Relaxed structures: Ni(001) on MgO(110) (rock salt structure)

The metal film is strained to fit the substrate, and the learned potential PET-MAD placed it. DFT then relaxed the substrate's upper half and the film's two nearest planes, with the rest of the film rigid.

The interface (18 Mg, 24 Ni and 18 O atoms), relaxed in r2SCAN+rVV10:
60
Lattice="2.9665 4.1952 0 -5.9329 4.1952 0 0 0 25.5035" pbc="T T F"
O -2.969 2.1 5.5
O -0.003 2.1 5.5
O -2.969 6.295 5.5
Mg -2.969 4.195 5.569
Mg -0.003 4.195 5.569
Mg 2.964 4.195 5.569
Mg -1.484 2.097 6.87
Mg 1.482 2.097 6.87
O -4.452 4.196 6.916
O -1.485 4.196 6.916
O 1.481 4.196 6.916
Mg -1.484 6.293 6.87
Mg 0 0 8.44
O -2.967 2.098 8.44
O 0 2.098 8.44
Mg -2.967 4.195 8.44
Mg 0 4.195 8.44
O -2.967 6.293 8.44
Mg -1.481 2.102 9.881
Mg 1.483 2.098 9.883
O -4.455 4.193 9.908
O -1.484 4.195 9.907
O 1.487 4.198 9.908
Mg -1.486 6.288 9.882
Mg -0.001 0 11.431
O -2.968 2.098 11.394
O 0.012 2.114 11.403
Mg -2.987 4.182 11.427
Mg 0.019 4.209 11.427
O -2.98 6.277 11.403
Mg 1.482 2.097 12.798
Mg -1.481 2.155 12.784
O -4.473 4.146 12.826
O -1.484 4.196 12.797
O 1.505 4.246 12.826
Mg -1.489 6.237 12.786
Ni -4.798 3.682 14.726
Ni 1.836 4.716 14.724
Ni -1.482 4.2 14.762
Ni -2.965 2.102 15.061
Ni 0.438 2.698 15.071
Ni -3.404 5.698 15.074
Ni 0.714 1.008 16.607
Ni -1.256 2.409 16.606
Ni 2.258 3.198 16.605
Ni -3.177 3.877 16.604
Ni 0.216 4.522 16.603
Ni -1.706 5.991 16.606
Ni -0.986 0.704 18.318
Ni -2.964 2.103 18.318
Ni 0.497 2.802 18.318
Ni -4.941 3.501 18.318
Ni -1.48 4.2 18.318
Ni -3.458 5.599 18.318
Ni 0.744 1.054 20.051
Ni -1.233 2.452 20.051
Ni 2.228 3.152 20.051
Ni -3.211 3.851 20.051
Ni 0.25 4.55 20.051
Ni -1.728 5.948 20.051

The substrate's slab alone (18 Mg and 18 O atoms), relaxed in r2SCAN+rVV10:
36
Lattice="2.9665 4.1952 0 -5.9329 4.1952 0 0 0 25.5035" pbc="T T F"
O -2.969 2.1 5.5
O -0.003 2.1 5.5
O -2.969 6.295 5.5
Mg -2.969 4.195 5.569
Mg -0.003 4.195 5.569
Mg 2.964 4.195 5.569
Mg -1.484 2.097 6.87
Mg 1.482 2.097 6.87
O -4.452 4.196 6.916
O -1.485 4.196 6.916
O 1.481 4.196 6.916
Mg -1.484 6.293 6.87
Mg 0 0 8.44
O -2.967 2.098 8.44
O 0 2.098 8.44
Mg -2.967 4.195 8.44
Mg 0 4.195 8.44
O -2.967 6.293 8.44
Mg -1.484 2.098 9.87
Mg 1.482 2.098 9.87
O -4.451 4.195 9.888
O -1.484 4.195 9.888
O 1.482 4.195 9.888
Mg -1.484 6.293 9.87
O -0.002 2.098 11.402
O -2.968 6.293 11.402
O -0.002 6.293 11.402
Mg -2.968 4.195 11.456
Mg -0.002 4.195 11.456
Mg 2.965 4.195 11.456
Mg -1.485 2.098 12.739
Mg 1.481 2.098 12.739
Mg -1.485 6.293 12.739
O -4.452 4.195 12.82
O -1.485 4.195 12.82
O 1.481 4.195 12.82

The strained film alone (24 Ni atoms), relaxed in r2SCAN+rVV10:
24
Lattice="2.9665 4.1952 0 -5.9329 4.1952 0 0 0 25.5035" pbc="T T F"
Ni -0.282 0.6 15.158
Ni -2.26 1.998 15.158
Ni 1.201 2.698 15.158
Ni -4.238 3.397 15.158
Ni -0.777 4.096 15.158
Ni -2.754 5.494 15.158
Ni -0.53 2.348 16.787
Ni -2.507 3.746 16.787
Ni 0.954 4.445 16.787
Ni -4.485 5.145 16.787
Ni -1.024 5.844 16.787
Ni -3.002 7.242 16.787
Ni -0.284 0.599 18.514
Ni -2.261 1.997 18.514
Ni 1.2 2.696 18.514
Ni -4.239 3.395 18.514
Ni -0.778 4.095 18.514
Ni -2.756 5.493 18.514
Ni -0.531 2.347 20.247
Ni -2.508 3.745 20.247
Ni 0.953 4.444 20.247
Ni -4.486 5.143 20.247
Ni -1.025 5.843 20.247
Ni -3.003 7.241 20.247
